Relaxed structures: Imm2 Cu2GeTe3(010) on Pm-3m MgAu(100)

5 cells of Cu2GeTe3(010) on 12 of MgAu(100), with [20-1] along [013]; the film is strained by +4.9% and −3.9% in the plane and −0.8% along its normal. The learned potential PET-MAD placed the film on the substrate, for up to three pairs of terminations. DFT then relaxed up to 6 Å on each side of the interface, with the rest of the substrate held and the rest of the film rigid, and the same atoms of each slab alone.

The interface (48 Au, 20 Cu, 10 Ge, 48 Mg and 30 Te atoms), relaxed in r2SCAN+rVV10:
156
Lattice="3.2533 9.7599 0 -13.0132 0 0 0 0 38.4" pbc="T T F"
Au -11.389 1.624 7.323
Au -8.136 1.624 7.323
Au -4.883 1.624 7.323
Au -1.629 1.624 7.323
Au -8.136 4.878 7.323
Au -4.883 4.878 7.323
Au -1.63 4.878 7.323
Au 1.624 4.878 7.323
Au -8.136 8.131 7.323
Au -4.883 8.131 7.323
Au -1.63 8.131 7.323
Au 1.624 8.131 7.323
Mg -9.763 3.252 8.786
Mg -6.509 3.252 8.786
Mg -3.256 3.252 8.786
Mg -0.003 3.252 8.786
Mg -9.763 6.505 8.786
Mg -6.509 6.505 8.786
Mg -3.256 6.505 8.786
Mg -0.003 6.505 8.786
Mg -6.509 9.758 8.786
Mg -3.256 9.758 8.786
Mg -0.003 9.758 8.786
Mg 3.251 9.758 8.786
Au -11.387 1.628 10.494
Au -8.133 1.628 10.494
Au -4.88 1.628 10.494
Au -1.627 1.628 10.494
Au -8.133 4.881 10.494
Au -4.88 4.881 10.494
Au -1.627 4.881 10.494
Au 1.627 4.881 10.494
Au -8.133 8.135 10.494
Au -4.88 8.135 10.494
Au -1.627 8.135 10.494
Au 1.627 8.135 10.494
Mg -9.76 0 12.101
Mg -6.507 0 12.101
Mg -3.253 0 12.101
Mg 0 0 12.101
Mg -9.76 3.253 12.101
Mg -6.507 3.253 12.101
Mg -3.253 3.253 12.101
Mg 0 3.253 12.101
Mg -9.76 6.507 12.101
Mg -6.507 6.507 12.101
Mg -3.253 6.507 12.101
Mg 0 6.507 12.101
Au -11.372 1.619 13.671
Au -4.891 1.631 13.679
Au -11.393 4.851 13.731
Au -4.896 4.88 13.729
Au -8.132 8.151 13.728
Au -1.639 8.15 13.701
Au 1.608 8.154 13.723
Au -8.13 1.592 13.782
Au -1.638 1.628 13.76
Au -1.626 4.842 13.809
Au -8.126 4.858 13.771
Au -4.867 8.162 13.755
Mg -12.973 0.016 15.339
Mg -9.758 6.518 15.331
Mg -0.016 6.523 15.338
Mg -9.807 0.007 15.425
Mg -6.451 0.005 15.428
Mg -3.334 0.048 15.374
Mg -9.789 3.162 15.37
Mg -6.477 3.164 15.395
Mg -3.307 3.206 15.396
Mg 0.043 3.183 15.395
Mg -3.254 6.548 15.37
Mg -6.531 6.588 15.361
Au -8.108 4.834 16.885
Au -1.652 4.85 16.948
Au -11.348 4.892 16.949
Au -4.971 4.92 16.878
Au 1.605 8.194 16.86
Au -1.629 1.552 16.962
Au -8.091 1.552 17.057
Au -8.251 8.147 17.128
Au -4.859 8.179 17.068
Au -1.544 8.177 17.105
Au -11.538 1.444 17.275
Au -4.886 1.692 17.355
Mg -9.82 3.139 18.455
Mg -0.021 6.356 18.533
Mg -0.037 3.311 18.603
Mg -3.229 3.426 18.61
Mg -9.818 6.46 18.567
Mg -6.59 6.51 18.59
Mg -3.141 6.599 18.588
Mg -6.552 9.64 18.722
Mg 0.064 9.748 18.677
Mg -6.563 3.302 18.777
Mg -3.152 9.705 18.779
Mg 3.147 9.671 18.874
Cu -11.433 1.848 20.098
Cu -4.631 1.685 20.245
Cu -1.34 8.033 20.189
Cu -11.282 4.501 20.294
Te -4.663 5.215 20.407
Te -8.601 4.662 20.517
Te 1.46 7.75 20.46
Te -1.688 1.948 20.579
Cu -5.241 7.772 20.574
Te -7.987 0.469 21
Ge -1.844 6.408 22.153
Ge -9.018 8.406 22.373
Te -11.232 1.23 22.637
Te 0.576 5.04 22.616
Te -5.226 2.852 22.676
Te -0.898 8.999 22.69
Te -6.572 7.248 22.812
Ge -0.465 2.612 22.889
Ge -7.382 4.647 22.909
Ge -6.384 0.538 23.098
Te -2.998 5.993 24.65
Cu -9.827 1.687 24.768
Cu -3.899 3.614 24.778
Cu -11.084 5.599 24.767
Te -10.228 7.995 24.75
Cu 0.661 9.366 24.781
Te -9.037 4.079 24.878
Cu -5.093 7.387 24.877
Te -1.91 2.044 24.955
Te -7.885 0.102 25.094
Te -11.316 1.119 26.749
Te -5.46 3.071 26.749
Te 0.395 5.023 26.749
Te -6.762 6.975 26.749
Te -0.906 8.927 26.749
Cu -6.218 0.649 26.852
Cu -0.362 2.601 26.852
Cu -7.519 4.553 26.852
Cu -1.664 6.505 26.852
Cu -8.821 8.457 26.852
Te -7.682 0.161 28.896
Ge -9.964 1.571 28.936
Te -1.826 2.113 28.896
Ge -4.108 3.523 28.936
Te -8.983 4.065 28.896
Ge 1.748 5.475 28.936
Te -3.127 6.017 28.896
Ge -5.41 7.427 28.936
Te -10.285 7.969 28.896
Ge 0.446 9.379 28.936
Cu -5.821 0.775 30.427
Cu 0.035 2.727 30.427
Cu -7.123 4.679 30.427
Cu -1.267 6.631 30.427
Cu -8.424 8.583 30.427
Te -11.173 1.161 31.163
Te -5.317 3.114 31.163
Te 0.539 5.065 31.163
Te -6.619 7.017 31.163
Te -0.763 8.969 31.163

The strained slab of Imm2 Cu2GeTe3(010) alone (20 Cu, 10 Ge and 30 Te atoms), relaxed in r2SCAN+rVV10:
60
Lattice="3.2533 9.7599 0 -13.0132 0 0 0 0 24" pbc="T T F"
Te -7.64 0.147 6.652
Te -1.784 2.099 6.652
Te -8.941 4.051 6.652
Te -3.085 6.003 6.652
Te -10.242 7.955 6.651
Cu -9.428 1.719 7.387
Cu -3.572 3.671 7.387
Cu -10.729 5.623 7.386
Cu -4.873 7.575 7.388
Cu 0.982 9.527 7.387
Ge -6.409 0.574 8.866
Te -11.274 1.127 8.924
Ge -0.553 2.527 8.866
Te -5.418 3.079 8.924
Ge -7.71 4.478 8.866
Te 0.438 5.031 8.924
Ge -1.854 6.43 8.866
Te -6.72 6.983 8.925
Ge -9.012 8.383 8.866
Te -0.864 8.934 8.924
Cu -9.813 1.596 10.976
Cu -3.957 3.547 10.976
Cu -11.114 5.5 10.976
Cu -5.258 7.452 10.976
Cu 0.598 9.403 10.976
Te -7.758 0.111 11.064
Te -1.902 2.062 11.064
Te -9.059 4.014 11.064
Te -3.203 5.966 11.064
Te -10.361 7.918 11.064
Te -11.342 1.09 12.953
Te -5.486 3.042 12.953
Te 0.37 4.994 12.953
Te -6.787 6.946 12.953
Te -0.931 8.898 12.953
Cu -6.243 0.62 13.056
Cu -0.387 2.572 13.056
Cu -7.545 4.524 13.056
Cu -1.689 6.476 13.056
Cu -8.846 8.428 13.056
Te -7.707 0.131 15.1
Ge -9.989 1.542 15.14
Te -1.851 2.083 15.1
Ge -4.133 3.494 15.14
Te -9.008 4.035 15.1
Ge 1.722 5.446 15.14
Te -3.152 5.987 15.1
Ge -5.435 7.398 15.14
Te -10.31 7.939 15.1
Ge 0.421 9.35 15.14
Cu -5.846 0.746 16.631
Cu 0.01 2.698 16.631
Cu -7.148 4.65 16.631
Cu -1.292 6.601 16.631
Cu -8.449 8.553 16.631
Te -11.198 1.132 17.367
Te -5.342 3.084 17.367
Te 0.514 5.036 17.367
Te -6.644 6.988 17.367
Te -0.788 8.94 17.367

The interface (48 Au, 20 Cu, 10 Ge, 48 Mg and 30 Te atoms), relaxed in r2SCAN+rVV10:
156
Lattice="3.2533 9.7599 0 -13.0132 0 0 0 0 38.4" pbc="T T F"
Mg -9.763 0.001 7.233
Mg -6.51 0.001 7.233
Mg -3.257 0.001 7.233
Mg -0.003 0.001 7.233
Mg -9.763 3.254 7.233
Mg -6.51 3.254 7.233
Mg -3.257 3.254 7.233
Mg -0.003 3.254 7.233
Mg -9.763 6.508 7.233
Mg -6.51 6.508 7.233
Mg -3.257 6.508 7.233
Mg -0.003 6.508 7.233
Au -11.388 1.627 8.708
Au -8.134 1.627 8.708
Au -4.881 1.627 8.708
Au -1.628 1.627 8.708
Au -8.134 4.881 8.708
Au -4.881 4.881 8.708
Au -1.628 4.881 8.708
Au 1.626 4.881 8.708
Au -8.134 8.134 8.708
Au -4.881 8.134 8.708
Au -1.628 8.134 8.708
Au 1.626 8.134 8.708
Mg -9.761 0.002 10.403
Mg -6.507 0.002 10.403
Mg -3.254 0.002 10.403
Mg -0.001 0.002 10.403
Mg -9.761 3.255 10.403
Mg -6.507 3.255 10.403
Mg -3.254 3.255 10.403
Mg -0.001 3.255 10.403
Mg -9.761 6.508 10.403
Mg -6.507 6.508 10.403
Mg -3.254 6.508 10.403
Mg -0.001 6.508 10.403
Au -11.387 1.627 12.005
Au -8.133 1.627 12.005
Au -4.88 1.627 12.005
Au -1.627 1.627 12.005
Au -8.133 4.88 12.005
Au -4.88 4.88 12.005
Au -1.627 4.88 12.005
Au 1.627 4.88 12.005
Au -8.133 8.133 12.005
Au -4.88 8.133 12.005
Au -1.627 8.133 12.005
Au 1.627 8.133 12.005
Mg -9.765 0.035 13.636
Mg -6.479 3.191 13.629
Mg -6.503 6.546 13.616
Mg -3.232 6.522 13.65
Mg -3.243 3.219 13.664
Mg -0.009 3.238 13.668
Mg -9.793 3.255 13.653
Mg -9.778 6.531 13.656
Mg -0.005 6.535 13.659
Mg -3.208 9.735 13.66
Mg -0.023 9.75 13.664
Mg 3.24 9.746 13.661
Au -8.087 1.581 15.238
Au -8.07 4.863 15.169
Au -4.907 4.863 15.17
Au -11.444 1.6 15.346
Au -1.635 1.56 15.298
Au -1.595 4.918 15.276
Au 1.519 4.914 15.329
Au -8.078 8.221 15.275
Au -4.87 8.174 15.27
Au -4.868 1.517 15.413
Au -1.605 8.123 15.399
Au 1.553 8.173 15.358
Mg -9.731 6.507 16.74
Mg -9.682 3.244 16.779
Mg -3.244 3.264 16.849
Mg -6.534 3.256 16.925
Mg -6.451 6.416 16.854
Mg -3.352 6.435 16.872
Mg -9.668 0.092 17.032
Mg -0.085 3.325 16.992
Mg -6.607 0.022 17.077
Mg -0.062 0.055 17.079
Mg -0.022 6.518 17.183
Mg 0.059 9.635 17.172
Au -8.072 8.03 18.189
Au -4.789 1.655 18.346
Au -11.358 1.817 18.351
Au -11.142 4.878 18.354
Au -8.235 4.869 18.392
Au -4.864 4.766 18.481
Au -4.964 8.087 18.541
Au -1.657 1.79 18.59
Au -1.854 4.878 18.552
Au -2.03 7.941 18.58
Au -8.122 1.904 18.686
Au 2.207 7.901 18.812
Cu -6.71 0.013 19.913
Cu -7.035 3.812 20.384
Te 0.073 8.548 20.367
Cu 0.102 1.946 20.516
Te -6.255 6.343 20.539
Te -10.935 0.264 20.607
Cu -1.214 6.344 20.604
Cu -8.665 7.494 20.559
Te 0.586 4.462 20.682
Te -5.286 2.089 20.941
Te -8.397 3.539 22.619
Te -3.828 9.324 22.557
Ge -9.39 1.009 22.666
Te -1.167 1.576 22.712
Ge -3.466 3.03 22.675
Te -2.511 5.652 22.683
Ge -10.759 4.848 22.752
Ge -4.886 6.87 22.781
Te -9.684 7.308 22.818
Ge 1.097 8.83 22.795
Cu -5.717 0.081 24.741
Cu 0.217 1.992 24.832
Cu -6.989 3.895 24.764
Cu -1.114 5.939 24.813
Te -10.727 0.518 24.884
Te -4.863 2.489 24.863
Te 0.916 4.423 24.945
Te -6.219 6.321 24.945
Cu -8.219 7.858 24.858
Te -0.381 8.367 24.906
Te -1.346 1.506 26.782
Te -8.504 3.458 26.782
Te -2.648 5.41 26.782
Te -9.805 7.362 26.782
Te -3.949 9.314 26.782
Cu -9.261 1.036 26.885
Cu -3.405 2.988 26.885
Cu -10.563 4.94 26.885
Cu -4.707 6.892 26.885
Cu 1.149 8.844 26.885
Te -10.725 0.548 28.928
Te -4.869 2.5 28.928
Te 0.987 4.452 28.928
Te -6.17 6.404 28.928
Te -0.314 8.356 28.928
Ge -5.85 0.006 28.969
Ge 0.006 1.958 28.969
Ge -7.152 3.91 28.969
Ge -1.295 5.862 28.969
Ge -8.453 7.814 28.969
Cu -8.864 1.162 30.46
Cu -3.009 3.114 30.46
Cu -10.166 5.066 30.46
Cu -4.31 7.018 30.46
Cu 1.546 8.97 30.46
Te -1.203 1.549 31.196
Te -8.36 3.5 31.196
Te -2.504 5.452 31.196
Te -9.662 7.404 31.196
Te -3.806 9.357 31.196
